Relaxed crystal structures

TiSn3O8 (Immm), relaxed in r2SCANh:
{"group": "Immm", "cell": {"a": 6.268, "b": 6.645, "c": 6.659}, "sites": [["Ti", "2a", 0, 0, 0], ["Sn", "2b", 0, 0.5, 0.5], ["Sn", "4f", 0.2493, 0.5, 0], ["O", "4g", 0, 0.2998, 0], ["O", "4h", 0, 0.1965, 0.5], ["O", "8m", 0.2393, 0, 0.1907]]}

PdTi3Sn12O32 (Fmmm), relaxed in r2SCANh:
{"group": "Fmmm", "cell": {"a": 12.571, "b": 13.273, "c": 13.31}, "sites": [["Pd", "4a", 0, 0, 0], ["Ti", "4b", 0, 0, 0.5], ["Ti", "8f", 0.25, 0.25, 0.25], ["Sn", "8c", 0, 0.25, 0.25], ["Sn", "8g", 0.2513, 0, 0], ["Sn", "16o", 0.1252, 0.2491, 0], ["Sn", "16n", 0.125, 0, 0.25], ["O", "8h", 0, 0.1499, 0], ["O", "8h", 0, 0.3486, 0], ["O", "16k", 0.25, 0.4002, 0.25], ["O", "16m", 0, 0.0981, 0.2493], ["O", "16o", 0.251, 0.152, 0], ["O", "16n", 0.1229, 0, 0.0955], ["O", "16n", 0.1188, 0, 0.4046], ["O", "32p", 0.1304, 0.2501, 0.1548]]}

Ti3Sn12OsO32 (Fmmm), relaxed in r2SCANh:
{"group": "Fmmm", "cell": {"a": 12.604, "b": 13.281, "c": 13.295}, "sites": [["Os", "4a", 0, 0, 0], ["Ti", "4b", 0, 0, 0.5], ["Ti", "8f", 0.25, 0.25, 0.25], ["Sn", "8c", 0, 0.25, 0.25], ["Sn", "8g", 0.2528, 0, 0], ["Sn", "16o", 0.1254, 0.2499, 0], ["Sn", "16n", 0.1253, 0, 0.2493], ["O", "8h", 0, 0.1492, 0], ["O", "8h", 0, 0.3487, 0], ["O", "16k", 0.25, 0.3999, 0.25], ["O", "16m", 0, 0.0981, 0.2484], ["O", "16o", 0.2507, 0.1522, 0], ["O", "16n", 0.1243, 0, 0.095], ["O", "16n", 0.118, 0, 0.4042], ["O", "32p", 0.1301, 0.2499, 0.1547]]}

Ti3Sn12TeO32 (Fmmm), relaxed in r2SCANh:
{"group": "Fmmm", "cell": {"a": 12.657, "b": 13.373, "c": 13.375}, "sites": [["Te", "4a", 0, 0, 0], ["Ti", "4b", 0, 0, 0.5], ["Ti", "8f", 0.25, 0.25, 0.25], ["Sn", "8c", 0, 0.25, 0.25], ["Sn", "8g", 0.2551, 0, 0], ["Sn", "16o", 0.1259, 0.2542, 0], ["Sn", "16n", 0.1263, 0, 0.2515], ["O", "8h", 0, 0.1591, 0], ["O", "8h", 0, 0.3529, 0], ["O", "16k", 0.25, 0.3992, 0.25], ["O", "16m", 0, 0.0974, 0.246], ["O", "16o", 0.2488, 0.1521, 0], ["O", "16n", 0.1323, 0, 0.099], ["O", "16n", 0.1177, 0, 0.4045], ["O", "32p", 0.13, 0.2524, 0.1549]]}

Ti4Sn11WO32 (Fmm2), relaxed in r2SCANh:
{"group": "Fmm2", "cell": {"a": 13.269, "b": 13.297, "c": 12.56}, "sites": [["W", "4a", 0, 0, -0.0005], ["Ti", "4a", 0, 0, 0.2472], ["Sn", "4a", 0, 0, 0.4989], ["Ti", "4a", 0, 0, 0.751], ["Sn", "8b", 0.25, 0.25, 0.25], ["Ti", "8b", 0.25, 0.25, 0], ["Sn", "8d", 0.2512, 0, 0.126], ["Sn", "8d", 0.2506, 0, 0.8738], ["Sn", "8c", 0, 0.2527, 0.1239], ["Sn", "8c", 0, 0.2508, 0.876], ["O", "8d", 0.1455, 0, 0.0013], ["O", "8d", 0.3455, 0, -0.001], ["O", "16e", 0.402, 0.249, 0.2501], ["O", "16e", 0.1013, 0.2516, -0.0002], ["O", "8d", 0.1488, 0, 0.2482], ["O", "8d", 0.1515, 0, 0.7515], ["O", "8c", 0, 0.0953, 0.126], ["O", "8c", 0, 0.0962, 0.8813], ["O", "8c", 0, 0.4042, 0.1245], ["O", "8c", 0, 0.4053, 0.8679], ["O", "16e", 0.2483, 0.1542, 0.1197], ["O", "16e", 0.249, 0.1542, 0.8803]]}

Ti4Sn11MoO32 (Fmmm), relaxed in r2SCANh:
{"group": "Fmmm", "cell": {"a": 12.516, "b": 13.278, "c": 13.314}, "sites": [["Ti", "8c", 0, 0.25, 0.25], ["Ti", "8g", 0.2541, 0, 0], ["Sn", "4a", 0, 0, 0], ["Sn", "8f", 0.25, 0.25, 0.25], ["Sn", "16n", 0.1245, 0, 0.2486], ["Sn", "16o", 0.1254, 0.2499, 0], ["Mo", "4b", 0, 0, 0.5], ["O", "8h", 0, 0.1528, 0], ["O", "8h", 0, 0.3515, 0], ["O", "16k", 0.25, 0.0983, 0.25], ["O", "16m", 0, 0.1003, 0.2498], ["O", "16n", 0.1302, 0, 0.0949], ["O", "16n", 0.1298, 0, 0.4044], ["O", "16o", 0.2495, 0.3501, 0], ["O", "32p", 0.1195, 0.2495, 0.3455]]}

Ti4Sn11TeO32 (Fmmm), relaxed in r2SCANh:
{"group": "Fmmm", "cell": {"a": 12.58, "b": 13.352, "c": 13.341}, "sites": [["Te", "4a", 0, 0, 0], ["Sn", "4b", 0, 0, 0.5], ["Sn", "8f", 0.25, 0.25, 0.25], ["Ti", "8c", 0, 0.25, 0.25], ["Ti", "8g", 0.249, 0, 0], ["Sn", "16o", 0.1259, 0.2529, 0], ["Sn", "16n", 0.125, 0, 0.2525], ["O", "8h", 0, 0.1557, 0], ["O", "8h", 0, 0.3491, 0], ["O", "16k", 0.25, 0.4017, 0.25], ["O", "16m", 0, 0.0996, 0.2473], ["O", "16o", 0.2485, 0.1504, 0], ["O", "16n", 0.1369, 0, 0.0968], ["O", "16n", 0.1285, 0, 0.405], ["O", "32p", 0.1196, 0.2512, 0.1549]]}

Ti5Sn17Sb2O48 (C2), relaxed in r2SCANh:
{"group": "C2", "cell": {"a": 9.409, "b": 18.927, "c": 9.408, "beta": 90.09}, "sites": [["Sb", "2a", 0, 0.0008, 0], ["Ti", "2a", 0, 0.1677, 0], ["Sn", "2a", 0, 0.334, 0], ["Ti", "2a", 0, 0.5001, 0], ["Sn", "2a", 0, 0.6654, 0], ["Ti", "2a", 0, 0.8327, 0], ["Ti", "2b", 0, 0.9991, 0.5], ["Sn", "2b", 0, 0.1644, 0.5], ["Sb", "2b", 0, 0.3334, 0.5], ["Sn", "2b", 0, 0.5025, 0.5], ["Ti", "2b", 0, 0.668, 0.5], ["Sn", "2b", 0, 0.8332, 0.5], ["Sn", "4c", 0.2506, 0.0844, 0.2504], ["Sn", "4c", 0.2533, 0.2496, 0.2457], ["Sn", "4c", 0.2529, 0.4175, 0.2475], ["Sn", "4c", 0.2508, 0.5822, 0.2503], ["Sn", "4c", 0.2492, 0.7494, 0.2459], ["Sn", "4c", 0.2485, 0.9172, 0.2482], ["O", "4c", 0.1494, 0.0008, 0.1505], ["O", "4c", 0.1497, 0.1664, 0.1541], ["O", "4c", 0.1538, 0.3345, 0.1537], ["O", "4c", 0.1464, 0.4996, 0.1534], ["O", "4c", 0.1548, 0.6647, 0.1511], ["O", "4c", 0.1506, 0.8341, 0.1543], ["O", "4c", 0.9045, 0.0801, 0.0956], ["O", "4c", 0.9034, 0.2511, 0.0973], ["O", "4c", 0.9035, 0.4208, 0.0951], ["O", "4c", 0.904, 0.5787, 0.0955], ["O", "4c", 0.9051, 0.7493, 0.0964], ["O", "4c", 0.9055, 0.9202, 0.0944], ["O", "4c", 0.1526, -0.0005, 0.6456], ["O", "4c", 0.1503, 0.1664, 0.653], ["O", "4c", 0.1504, 0.3337, 0.6472], ["O", "4c", 0.1532, 0.5, 0.6518], ["O", "4c", 0.1508, 0.6669, 0.6468], ["O", "4c", 0.1522, 0.8337, 0.6518], ["O", "4c", 0.9049, 0.0789, 0.5957], ["O", "4c", 0.9039, 0.2529, 0.5955], ["O", "4c", 0.9049, 0.4143, 0.5956], ["O", "4c", 0.9047, 0.5873, 0.5956], ["O", "4c", 0.9041, 0.7467, 0.5961], ["O", "4c", 0.9052, 0.9201, 0.5962]]}

Bi2Ti5Sn17O48 (C2), relaxed in r2SCANh:
{"group": "C2", "cell": {"a": 9.487, "b": 18.987, "c": 9.484, "beta": 89.85}, "sites": [["Bi", "2a", 0, 0.0015, 0], ["Ti", "2a", 0, 0.1671, 0], ["Sn", "2a", 0, 0.334, 0], ["Ti", "2a", 0, 0.5002, 0], ["Sn", "2a", 0, 0.6649, 0], ["Ti", "2a", 0, 0.8329, 0], ["Ti", "2b", 0, 0.9985, 0.5], ["Sn", "2b", 0, 0.1626, 0.5], ["Bi", "2b", 0, 0.3325, 0.5], ["Sn", "2b", 0, 0.5045, 0.5], ["Ti", "2b", 0, 0.6696, 0.5], ["Sn", "2b", 0, 0.8332, 0.5], ["Sn", "4c", 0.2554, 0.0845, 0.2551], ["Sn", "4c", 0.2538, 0.2494, 0.2444], ["Sn", "4c", 0.2518, 0.4162, 0.2483], ["Sn", "4c", 0.2494, 0.5837, 0.2523], ["Sn", "4c", 0.2471, 0.7487, 0.2438], ["Sn", "4c", 0.2508, 0.9175, 0.2501], ["O", "4c", 0.1631, 0.0017, 0.1638], ["O", "4c", 0.1532, 0.1662, 0.1533], ["O", "4c", 0.1465, 0.3331, 0.1589], ["O", "4c", 0.1561, 0.5, 0.1474], ["O", "4c", 0.1483, 0.6655, 0.1537], ["O", "4c", 0.1513, 0.8337, 0.1533], ["O", "4c", 0.9007, 0.0989, 0.1004], ["O", "4c", 0.9026, 0.2497, 0.0936], ["O", "4c", 0.9063, 0.4205, 0.096], ["O", "4c", 0.9083, 0.5787, 0.0977], ["O", "4c", 0.9053, 0.7502, 0.0936], ["O", "4c", 0.9007, 0.9009, 0.0991], ["O", "4c", 0.1463, -0.0004, 0.6553], ["O", "4c", 0.1544, 0.1676, 0.6492], ["O", "4c", 0.1552, 0.3328, 0.6534], ["O", "4c", 0.1478, 0.4999, 0.6479], ["O", "4c", 0.1481, 0.6677, 0.6482], ["O", "4c", 0.1576, 0.8324, 0.6461], ["O", "4c", 0.9019, 0.0782, 0.5917], ["O", "4c", 0.9024, 0.2476, 0.5989], ["O", "4c", 0.9021, 0.4184, 0.5975], ["O", "4c", 0.9039, 0.5888, 0.595], ["O", "4c", 0.906, 0.747, 0.5971], ["O", "4c", 0.9039, 0.9198, 0.5935]]}

Ti5Sn17O38(AsO6)(AsO4) (C2), relaxed in r2SCANh:
{"group": "C2", "cell": {"a": 9.4, "b": 18.791, "c": 9.4, "beta": 90.16}, "sites": [["As", "2a", 0, 0.0083, 0], ["Ti", "2a", 0, 0.1668, 0], ["Sn", "2a", 0, 0.3337, 0], ["Ti", "2a", 0, 0.5005, 0], ["Sn", "2a", 0, 0.6675, 0], ["Ti", "2a", 0, 0.8384, 0], ["Ti", "2b", 0, 1, 0.5], ["Sn", "2b", 0, 0.1673, 0.5], ["As", "2b", 0, 0.3329, 0.5], ["Sn", "2b", 0, 0.4991, 0.5], ["Ti", "2b", 0, 0.6666, 0.5], ["Sn", "2b", 0, 0.833, 0.5], ["Sn", "4c", 0.2504, 0.0839, 0.2508], ["Sn", "4c", 0.2525, 0.2502, 0.247], ["Sn", "4c", 0.2509, 0.4155, 0.2493], ["Sn", "4c", 0.2493, 0.5823, 0.2502], ["Sn", "4c", 0.2518, 0.7498, 0.2506], ["Sn", "4c", 0.2497, 0.9177, 0.2496], ["O", "4c", 0.1527, 0.0021, 0.154], ["O", "4c", 0.1469, 0.1674, 0.1541], ["O", "4c", 0.1485, 0.3329, 0.1543], ["O", "4c", 0.1489, 0.4987, 0.1526], ["O", "4c", 0.1539, 0.6658, 0.1524], ["O", "4c", 0.1551, 0.8333, 0.1559], ["O", "4c", 0.9051, 0.0881, 0.0931], ["O", "4c", 0.9046, 0.2474, 0.0956], ["O", "4c", 0.9048, 0.4206, 0.0959], ["O", "4c", 0.9055, 0.5798, 0.0958], ["O", "4c", 0.9047, 0.7517, 0.0959], ["O", "4c", 0.9019, 0.9057, 0.0983], ["O", "4c", 0.1525, -0.001, 0.6488], ["O", "4c", 0.1502, 0.1662, 0.6517], ["O", "4c", 0.1419, 0.3335, 0.6414], ["O", "4c", 0.1505, 0.4998, 0.6493], ["O", "4c", 0.1534, 0.6672, 0.6464], ["O", "4c", 0.1539, 0.8326, 0.6481], ["O", "4c", 0.9048, 0.0802, 0.594], ["O", "4c", 0.9082, 0.2584, 0.5917], ["O", "4c", 0.9083, 0.4076, 0.5917], ["O", "4c", 0.9056, 0.5863, 0.5959], ["O", "4c", 0.9042, 0.7459, 0.5957], ["O", "4c", 0.9044, 0.9203, 0.5949]]}

Au2Ti5Sn17O48 (C2), relaxed in r2SCANh:
{"group": "C2", "cell": {"a": 9.456, "b": 18.799, "c": 9.454, "beta": 89.81}, "sites": [["Au", "2a", 0, 0.0005, 0], ["Ti", "2a", 0, 0.1663, 0], ["Sn", "2a", 0, 0.3333, 0], ["Ti", "2a", 0, 0.4999, 0], ["Sn", "2a", 0, 0.6661, 0], ["Ti", "2a", 0, 0.834, 0], ["Ti", "2b", 0, 0.999, 0.5], ["Sn", "2b", 0, 0.1646, 0.5], ["Au", "2b", 0, 0.333, 0.5], ["Sn", "2b", 0, 0.5019, 0.5], ["Ti", "2b", 0, 0.6677, 0.5], ["Sn", "2b", 0, 0.8333, 0.5], ["Sn", "4c", 0.2518, 0.0838, 0.2517], ["Sn", "4c", 0.2513, 0.2498, 0.2479], ["Sn", "4c", 0.2506, 0.4172, 0.2493], ["Sn", "4c", 0.2499, 0.5824, 0.2511], ["Sn", "4c", 0.2471, 0.7493, 0.2459], ["Sn", "4c", 0.2484, 0.9172, 0.2478], ["O", "4c", 0.1569, 0.001, 0.1569], ["O", "4c", 0.1498, 0.1666, 0.1509], ["O", "4c", 0.1524, 0.3337, 0.1522], ["O", "4c", 0.1502, 0.5, 0.1508], ["O", "4c", 0.1533, 0.6652, 0.1493], ["O", "4c", 0.147, 0.8334, 0.1463], ["O", "4c", 0.9062, 0.0861, 0.0939], ["O", "4c", 0.9036, 0.2461, 0.0925], ["O", "4c", 0.9047, 0.4203, 0.0936], ["O", "4c", 0.9063, 0.5798, 0.0965], ["O", "4c", 0.9055, 0.7529, 0.0953], ["O", "4c", 0.9062, 0.9144, 0.0939], ["O", "4c", 0.1504, -0.0004, 0.6498], ["O", "4c", 0.1511, 0.1661, 0.655], ["O", "4c", 0.1602, 0.3329, 0.6609], ["O", "4c", 0.1506, 0.5001, 0.6506], ["O", "4c", 0.1504, 0.6674, 0.6491], ["O", "4c", 0.1522, 0.8336, 0.6524], ["O", "4c", 0.9035, 0.0792, 0.5938], ["O", "4c", 0.9033, 0.2503, 0.5957], ["O", "4c", 0.9038, 0.4159, 0.5959], ["O", "4c", 0.9046, 0.588, 0.5956], ["O", "4c", 0.9067, 0.7463, 0.5972], ["O", "4c", 0.9062, 0.9201, 0.5956]]}

Bi2Ti5Sn17O48 (C2/m), relaxed in r2SCANh:
{"group": "C2/m", "cell": {"a": 9.474, "b": 18.992, "c": 9.492, "beta": 89.86}, "sites": [["Bi", "2a", 0, 0, 0], ["Ti", "4g", 0, 0.1669, 0], ["Sn", "4g", 0, 0.3328, 0], ["Ti", "2b", 0, 0.5, 0], ["Bi", "2c", 0, 0, 0.5], ["Sn", "4h", 0, 0.1713, 0.5], ["Ti", "4h", 0, 0.3336, 0.5], ["Sn", "2d", 0, 0.5, 0.5], ["Sn", "8j", 0.2579, 0.0845, 0.2508], ["Sn", "8j", 0.2513, 0.2493, 0.2482], ["Sn", "8j", 0.2449, 0.4143, 0.2483], ["O", "4i", 0.1594, 0, 0.1708], ["O", "8j", 0.1528, 0.1662, 0.1536], ["O", "8j", 0.1475, 0.332, 0.1543], ["O", "4i", 0.6542, 0, 0.1474], ["O", "8j", 0.8986, 0.0985, 0.0989], ["O", "8j", 0.9039, 0.249, 0.0949], ["O", "8j", 0.9082, 0.4207, 0.0955], ["O", "4i", 0.1517, 0, 0.6611], ["O", "8j", 0.1538, 0.1678, 0.6497], ["O", "8j", 0.1479, 0.333, 0.6485], ["O", "4i", 0.6503, 0, 0.6458], ["O", "8j", 0.8994, 0.0856, 0.594], ["O", "8j", 0.904, 0.2552, 0.5956], ["O", "8j", 0.9052, 0.4133, 0.5958]]}

Bi2Ti5Sn17O48 (P1), relaxed in r2SCANh:
{"group": "P1", "cell": {"a": 9.467, "b": 9.487, "c": 10.613, "alpha": 89.85, "beta": 63.59, "gamma": 89.58}, "sites": [["Bi", "1a", -0.0001, -0.0001, 0], ["Bi", "1a", 0.004, 0.2476, 0.4994], ["Ti", "1a", 0.1701, 0.9966, 0.668], ["Ti", "1a", 0.1823, 0.5106, 0.6603], ["Ti", "1a", 0.5035, 0.4989, 0.9991], ["Ti", "1a", 0.508, 0.7599, 0.4944], ["Ti", "1a", 0.8316, 0.9956, 0.333], ["Sn", "1a", 0.0036, 0.7526, 0.4993], ["Sn", "1a", 0.0057, 0.499, 0.9936], ["Sn", "1a", 0.1698, 0.7467, 0.1663], ["Sn", "1a", 0.1768, 0.2563, 0.1617], ["Sn", "1a", 0.3377, 0.7459, 0.8269], ["Sn", "1a", 0.3386, 0.5042, 0.3337], ["Sn", "1a", 0.3388, 0.9954, 0.3327], ["Sn", "1a", 0.3401, 0.2549, 0.8281], ["Sn", "1a", 0.5001, 0.2465, 0.4995], ["Sn", "1a", 0.5022, 0.9992, 0.9971], ["Sn", "1a", 0.6624, 0.742, 0.1655], ["Sn", "1a", 0.6641, 0.5039, 0.6668], ["Sn", "1a", 0.6655, 0.2514, 0.1682], ["Sn", "1a", 0.6669, 0.9962, 0.6626], ["Sn", "1a", 0.8318, 0.5034, 0.332], ["Sn", "1a", 0.8345, 0.7434, 0.8293], ["Sn", "1a", 0.836, 0.2538, 0.8315], ["O", "1a", 0.0008, 0.8979, 0.1975], ["O", "1a", 0.0032, 0.1, 0.7991], ["O", "1a", 0.0142, 0.3554, 0.6646], ["O", "1a", 0.0183, 0.4071, 0.1649], ["O", "1a", 0.0178, 0.8481, 0.6656], ["O", "1a", 0.1487, 0.6595, 0.9968], ["O", "1a", 0.1539, 0.5953, 0.5055], ["O", "1a", 0.1574, 0.0901, 0.4999], ["O", "1a", 0.1655, 0.1671, 0.9965], ["O", "1a", 0.1882, 0.3511, 0.3303], ["O", "1a", 0.189, 0.4087, 0.8214], ["O", "1a", 0.1912, 0.8401, 0.3318], ["O", "1a", 0.1993, 0.8974, 0.8037], ["O", "1a", 0.323, 0.1475, 0.6648], ["O", "1a", 0.3247, 0.0981, 0.1655], ["O", "1a", 0.3268, 0.6464, 0.6565], ["O", "1a", 0.3283, 0.5949, 0.1592], ["O", "1a", 0.3407, 0.4018, 0.5059], ["O", "1a", 0.3406, 0.8525, 0.9969], ["O", "1a", 0.3539, 0.8997, 0.5006], ["O", "1a", 0.3593, 0.3557, 0.9958], ["O", "1a", 0.4805, 0.1568, 0.3328], ["O", "1a", 0.4843, 0.5955, 0.8388], ["O", "1a", 0.4864, 0.6538, 0.339], ["O", "1a", 0.4904, 0.0975, 0.8301], ["O", "1a", 0.5161, 0.8993, 0.1638], ["O", "1a", 0.5175, 0.4059, 0.1593], ["O", "1a", 0.5201, 0.3478, 0.6626], ["O", "1a", 0.521, 0.8388, 0.6559], ["O", "1a", 0.6482, 0.6426, 0.9967], ["O", "1a", 0.6512, 0.6024, 0.4986], ["O", "1a", 0.6583, 0.0948, 0.4955], ["O", "1a", 0.6642, 0.1462, 0.9982], ["O", "1a", 0.6742, 0.3539, 0.3345], ["O", "1a", 0.6766, 0.8439, 0.3394], ["O", "1a", 0.6776, 0.4062, 0.8383], ["O", "1a", 0.6793, 0.8983, 0.8303], ["O", "1a", 0.8003, 0.098, 0.1991], ["O", "1a", 0.8125, 0.1563, 0.668], ["O", "1a", 0.8186, 0.6534, 0.6628], ["O", "1a", 0.8201, 0.5942, 0.1626], ["O", "1a", 0.8385, 0.8321, 0.9988], ["O", "1a", 0.846, 0.4036, 0.4986], ["O", "1a", 0.8525, 0.9075, 0.4958], ["O", "1a", 0.8573, 0.3386, 0.9993], ["O", "1a", 0.9907, 0.1537, 0.3287], ["O", "1a", 0.9925, 0.6469, 0.3342], ["O", "1a", 0.9946, 0.5912, 0.822]]}
